Relaxed structures: P4mm PbTiO3(100) on P63/mmc WSe2(0001)

3 cells of PbTiO3(100) on 5 of WSe2(0001), with [011] along [1-100]; the film is strained by +2.3% and −4.6% in the plane and +0.9% along its normal. The learned potential PET-MAD placed the film on the substrate, for up to three pairs of terminations. DFT then relaxed up to 6 Å on each side of the interface, with the rest of the substrate held and the rest of the film rigid, and the same atoms of each slab alone.

The interface (45 O, 15 Pb, 40 Se, 15 Ti and 20 W atoms), relaxed in r2SCAN+rVV10:
135
Lattice="0 5.7146 0 -8.2483 -2.8573 0 0 0 57.6" pbc="T T F"
Se -6.592 -1.912 7.052
Se -8.242 0.946 7.052
Se -4.942 0.946 7.052
Se -1.643 0.946 7.052
Se -3.293 3.803 7.052
W -8.245 -0.959 8.716
W -4.945 -0.959 8.716
W -6.595 1.898 8.716
W -3.296 1.898 8.716
W -1.646 4.755 8.716
Se -6.595 -1.912 10.376
Se -8.245 0.945 10.376
Se -4.945 0.945 10.376
Se -1.646 0.945 10.376
Se -3.296 3.802 10.376
Se -4.949 -0.952 13.692
Se -6.599 1.905 13.692
Se -3.299 1.905 13.692
Se 0 1.905 13.692
Se -1.65 4.762 13.692
W -6.599 -1.905 15.359
W -4.949 0.952 15.359
W -1.65 0.952 15.359
W -3.299 3.81 15.359
W 0 3.81 15.359
Se -4.949 -0.952 17.025
Se -6.599 1.905 17.025
Se -3.299 1.905 17.025
Se 0 1.905 17.025
Se -1.65 4.762 17.025
Se -6.599 -1.905 20.234
Se -4.949 0.952 20.234
Se -1.65 0.952 20.234
Se -3.299 3.81 20.234
Se 0 3.81 20.234
W -4.949 -0.952 21.9
W -6.599 1.905 21.9
W -3.299 1.905 21.9
W 0 1.905 21.9
W -1.65 4.762 21.9
Se -6.599 -1.905 23.567
Se -4.949 0.952 23.567
Se -1.65 0.952 23.567
Se -3.299 3.81 23.567
Se 0 3.81 23.567
Se -6.587 -0.026 26.848
Se -3.299 -0.025 26.85
Se -8.238 2.832 26.825
Se -1.648 2.831 26.826
Se -4.943 2.842 26.857
W -4.943 -0.973 28.527
W -6.604 1.884 28.504
W -3.283 1.884 28.506
W -0.006 1.876 28.492
W -1.63 4.733 28.492
Se -6.622 -0.02 30.164
Se -3.262 -0.022 30.164
Se -8.24 2.837 30.169
Se -4.945 2.822 30.169
Se -1.645 2.838 30.168
O -6.365 -1.477 32.99
O -6.355 1.401 33.026
O -3.611 1.404 33.016
O -0.862 1.368 32.984
O -3.602 4.24 33.001
O -0.855 4.228 32.98
Ti -7.72 0.187 33.114
Ti -2.265 0.189 33.111
Ti -4.989 3.049 33.105
Pb -7.759 -2.607 34.785
Pb -2.256 3.112 34.798
O -7.727 -0.055 34.936
O -2.226 -0.053 34.935
Pb -5.008 0.281 34.877
O -4.974 2.813 34.946
O -6.348 -1.45 36.898
Ti -7.773 0.191 36.939
Ti -2.26 0.193 36.938
O -6.32 1.379 36.917
O -3.599 1.396 36.888
O -0.824 1.389 36.929
Ti -5.016 3.059 36.934
O -3.571 4.246 36.927
O -0.849 4.261 36.897
Pb -7.903 -2.592 38.87
O -7.651 -0.04 38.867
O -2.152 -0.04 38.867
Pb -5.154 0.265 38.87
O -4.901 2.817 38.867
Pb -2.404 3.122 38.87
O -6.299 -1.426 40.834
Ti -7.814 0.149 40.829
Ti -2.315 0.149 40.829
O -6.261 1.379 40.833
O -3.55 1.431 40.834
O -0.763 1.379 40.833
Ti -5.064 3.007 40.829
O -3.512 4.237 40.833
O -0.801 4.288 40.834
Pb -7.903 -2.592 42.799
O -7.651 -0.04 42.796
O -2.152 -0.04 42.796
Pb -5.154 0.265 42.799
O -4.901 2.817 42.796
Pb -2.404 3.122 42.799
O -6.299 -1.426 44.763
Ti -7.814 0.149 44.758
Ti -2.315 0.149 44.758
O -6.261 1.379 44.762
O -3.55 1.431 44.763
O -0.763 1.379 44.762
Ti -5.064 3.007 44.758
O -3.512 4.237 44.762
O -0.801 4.288 44.763
Pb -7.822 -2.503 46.685
O -7.686 -0.074 46.712
O -2.187 -0.074 46.712
Pb -5.073 0.354 46.685
O -4.936 2.783 46.712
Pb -2.323 3.211 46.685
O -6.393 -1.484 48.723
Ti -7.747 0.2 48.736
Ti -2.249 0.199 48.736
O -6.292 1.365 48.706
O -3.643 1.373 48.723
O -0.793 1.365 48.706
Ti -4.998 3.057 48.736
O -3.542 4.222 48.706
O -0.894 4.231 48.723
Pb -7.756 -2.331 50.563
O -7.721 -0.076 50.593
O -2.222 -0.076 50.593
Pb -5.007 0.526 50.563
O -4.971 2.781 50.593
Pb -2.258 3.383 50.563

The strained slab of P4mm PbTiO3(100) alone (45 O, 15 Pb and 15 Ti atoms), relaxed in r2SCAN+rVV10:
75
Lattice="0 5.7146 0 -8.2483 -2.8573 0 0 0 30.72" pbc="T T F"
O -6.361 -1.501 6.56
O -6.356 1.357 6.57
O -3.614 1.36 6.556
O -0.856 1.357 6.566
O -3.605 4.217 6.566
O -0.862 4.217 6.561
Ti -7.744 0.162 6.694
Ti -2.246 0.164 6.694
Ti -4.988 3.021 6.694
Pb -7.756 -2.623 8.362
Pb -5.011 0.238 8.374
Pb -2.257 3.098 8.38
O -7.728 -0.065 8.512
O -2.23 -0.062 8.512
O -4.975 2.794 8.512
O -6.349 -1.473 10.475
Ti -7.768 0.177 10.516
Ti -2.268 0.179 10.517
O -6.323 1.366 10.503
O -3.6 1.384 10.475
O -0.825 1.367 10.505
Ti -5.019 3.036 10.517
O -3.573 4.223 10.503
O -0.851 4.24 10.473
Pb -7.906 -2.611 12.446
O -7.654 -0.06 12.443
O -2.155 -0.06 12.443
Pb -5.157 0.246 12.446
O -4.905 2.798 12.443
Pb -2.408 3.103 12.446
O -6.303 -1.446 14.41
Ti -7.817 0.13 14.405
Ti -2.318 0.13 14.405
O -6.265 1.36 14.409
O -3.553 1.412 14.41
O -0.766 1.36 14.409
Ti -5.068 2.988 14.405
O -3.515 4.218 14.409
O -0.804 4.269 14.41
Pb -7.906 -2.611 16.375
O -7.654 -0.06 16.372
O -2.155 -0.06 16.372
Pb -5.157 0.246 16.375
O -4.905 2.798 16.372
Pb -2.408 3.103 16.375
O -6.303 -1.446 18.339
Ti -7.817 0.13 18.334
Ti -2.318 0.13 18.334
O -6.265 1.36 18.338
O -3.553 1.412 18.339
O -0.766 1.36 18.338
Ti -5.068 2.988 18.334
O -3.515 4.218 18.338
O -0.804 4.269 18.339
Pb -7.825 -2.523 20.261
O -7.689 -0.093 20.288
O -2.19 -0.093 20.288
Pb -5.076 0.335 20.261
O -4.94 2.764 20.288
Pb -2.326 3.192 20.261
O -6.396 -1.503 22.299
Ti -7.751 0.18 22.311
Ti -2.252 0.18 22.311
O -6.295 1.345 22.282
O -0.796 1.345 22.282
O -3.646 1.354 22.299
Ti -5.001 3.038 22.311
O -3.545 4.203 22.282
O -0.897 4.211 22.299
Pb -7.76 -2.35 24.139
Pb -5.01 0.507 24.139
Pb -2.261 3.364 24.139
O -7.724 -0.095 24.169
O -2.225 -0.095 24.169
O -4.975 2.762 24.169

The interface (45 O, 15 Pb, 40 Se, 15 Ti and 20 W atoms), relaxed in r2SCAN+rVV10:
135
Lattice="0 5.7146 0 -8.2483 -2.8573 0 0 0 57.6" pbc="T T F"
Se -6.592 -1.912 6.827
Se -8.242 0.946 6.827
Se -4.942 0.946 6.827
Se -1.643 0.946 6.827
Se -3.293 3.803 6.827
W -8.245 -0.959 8.49
W -4.945 -0.959 8.49
W -6.595 1.898 8.49
W -3.296 1.898 8.49
W -1.646 4.755 8.49
Se -6.595 -1.912 10.151
Se -8.245 0.945 10.151
Se -4.945 0.945 10.151
Se -1.646 0.945 10.151
Se -3.296 3.802 10.151
Se -4.949 -0.952 13.467
Se -6.599 1.905 13.467
Se -3.299 1.905 13.467
Se 0 1.905 13.467
Se -1.65 4.762 13.467
W -6.599 -1.905 15.133
W -4.949 0.952 15.133
W -1.65 0.952 15.133
W -3.299 3.81 15.133
W 0 3.81 15.133
Se -4.949 -0.952 16.799
Se -6.599 1.905 16.799
Se -3.299 1.905 16.799
Se 0 1.905 16.799
Se -1.65 4.762 16.799
Se -6.599 -1.905 20.008
Se -4.949 0.952 20.008
Se -1.65 0.952 20.008
Se -3.299 3.81 20.008
Se 0 3.81 20.008
W -4.949 -0.952 21.675
W -6.599 1.905 21.675
W -3.299 1.905 21.675
W 0 1.905 21.675
W -1.65 4.762 21.675
Se -6.599 -1.905 23.341
Se -4.949 0.952 23.341
Se -1.65 0.952 23.341
Se -3.299 3.81 23.341
Se 0 3.81 23.341
Se -4.969 -0.915 26.61
Se -6.618 1.942 26.614
Se -3.316 1.94 26.61
Se -0.014 1.942 26.614
Se -1.663 4.8 26.61
W -6.615 -1.869 28.282
W -4.969 0.99 28.277
W -1.663 0.99 28.277
W -0.017 3.846 28.282
W -3.316 3.851 28.271
Se -4.959 -0.913 29.942
Se -3.316 1.95 29.929
Se -1.673 4.801 29.942
Se -6.616 1.938 29.951
Se -0.016 1.938 29.951
O -6.056 0.395 33.146
O -0.563 0.395 33.146
O -3.309 3.236 33.148
Pb -6.068 -1.877 33.181
Pb -3.319 0.955 33.199
Pb -0.571 3.838 33.181
O -7.376 -1.019 35.042
O -4.722 -1.014 35.017
Ti -6.077 0.665 35.009
Ti -0.573 0.665 35.009
O -4.626 1.833 35.05
O -1.972 1.844 35.028
O -7.47 1.85 35.02
Ti -3.325 3.515 35.006
O -1.876 4.689 35.038
O -6.014 0.394 37.031
O -0.514 0.395 37.031
O -3.264 3.254 37.032
Pb -6.16 -2.049 37.062
Pb -3.412 0.807 37.063
Pb -0.664 3.665 37.061
O -7.338 -1.01 38.984
O -4.627 -0.959 38.984
Ti -6.141 0.617 38.98
Ti -0.642 0.617 38.98
O -4.589 1.847 38.984
O -7.376 1.898 38.984
O -1.877 1.898 38.984
Ti -3.392 3.474 38.98
O -1.839 4.704 38.984
Pb -6.23 -2.124 40.949
O -5.978 0.427 40.946
O -0.479 0.427 40.946
Pb -3.481 0.733 40.949
O -3.228 3.284 40.946
Pb -0.731 3.59 40.949
O -7.338 -1.01 42.913
O -4.627 -0.959 42.913
Ti -6.141 0.617 42.909
Ti -0.642 0.617 42.909
O -4.589 1.847 42.913
O -7.376 1.898 42.913
O -1.877 1.898 42.913
Ti -3.392 3.474 42.909
O -1.839 4.704 42.913
Pb -6.23 -2.124 44.878
O -5.978 0.427 44.875
O -0.479 0.427 44.875
Pb -3.481 0.733 44.878
O -3.228 3.284 44.875
Pb -0.731 3.59 44.878
O -7.39 -1.007 46.81
O -4.671 -0.99 46.838
Ti -6.097 0.657 46.8
Ti -0.598 0.657 46.8
O -4.641 1.85 46.81
O -7.421 1.867 46.838
O -1.922 1.867 46.838
Ti -3.347 3.514 46.8
O -1.891 4.707 46.81
O -6.05 0.42 48.799
O -0.551 0.42 48.799
O -3.3 3.277 48.799
Pb -3.328 0.744 48.931
Pb -6.077 3.602 48.931
Pb -0.579 3.602 48.931
Ti -6.064 0.657 50.621
Ti -0.565 0.657 50.621
Ti -3.315 3.514 50.621
O -7.427 -1.008 50.757
O -4.684 -1.008 50.763
O -7.433 1.849 50.763
O -4.678 1.85 50.757
O -1.934 1.849 50.763
O -1.928 4.707 50.757

The strained slab of P4mm PbTiO3(100) alone (45 O, 15 Pb and 15 Ti atoms), relaxed in r2SCAN+rVV10:
75
Lattice="0 5.7146 0 -8.2483 -2.8573 0 0 0 30.72" pbc="T T F"
Pb -6.076 -1.865 6.585
O -6.044 0.391 6.553
O -0.549 0.393 6.554
Pb -3.328 0.993 6.584
O -3.296 3.25 6.554
Pb -0.581 3.851 6.584
O -7.368 -1.025 8.441
O -4.721 -1.017 8.425
Ti -6.075 0.666 8.41
Ti -0.576 0.667 8.411
O -7.469 1.843 8.423
O -4.617 1.829 8.442
O -1.97 1.842 8.425
Ti -3.325 3.523 8.412
O -1.869 4.689 8.442
O -6.013 0.392 10.435
O -0.513 0.392 10.435
O -3.263 3.249 10.435
Pb -6.154 -2.039 10.463
Pb -3.406 0.818 10.463
Pb -0.655 3.676 10.463
O -7.338 -1.01 12.387
O -4.627 -0.958 12.388
Ti -6.141 0.618 12.383
Ti -0.642 0.618 12.383
O -4.589 1.848 12.387
O -7.376 1.899 12.388
O -1.877 1.899 12.388
Ti -3.392 3.475 12.383
O -1.839 4.705 12.387
O -5.978 0.428 14.35
O -0.479 0.428 14.35
O -3.228 3.285 14.35
Pb -6.23 -2.124 14.353
Pb -3.481 0.733 14.353
Pb -0.731 3.591 14.353
O -7.338 -1.01 16.316
O -4.627 -0.958 16.317
Ti -6.141 0.618 16.312
Ti -0.642 0.618 16.312
O -4.589 1.848 16.316
O -7.376 1.899 16.317
O -1.877 1.899 16.317
Ti -3.392 3.475 16.312
O -1.839 4.705 16.316
Pb -6.23 -2.124 18.281
O -5.978 0.428 18.279
O -0.479 0.428 18.279
Pb -3.481 0.733 18.281
O -3.228 3.285 18.279
Pb -0.731 3.591 18.281
O -7.39 -1.007 20.214
O -4.671 -0.99 20.241
Ti -6.097 0.658 20.204
Ti -0.598 0.658 20.204
O -7.421 1.868 20.241
O -4.641 1.85 20.214
O -1.922 1.868 20.241
Ti -3.347 3.515 20.204
O -1.891 4.708 20.214
O -6.05 0.42 22.202
O -0.551 0.42 22.202
O -3.3 3.278 22.202
Pb -3.328 0.745 22.334
Pb -6.077 3.602 22.334
Pb -0.579 3.602 22.334
Ti -6.064 0.657 24.024
Ti -0.565 0.657 24.024
Ti -3.315 3.515 24.024
O -7.427 -1.007 24.16
O -4.684 -1.008 24.167
O -7.433 1.85 24.167
O -1.934 1.85 24.167
O -4.678 1.85 24.16
O -1.928 4.707 24.16
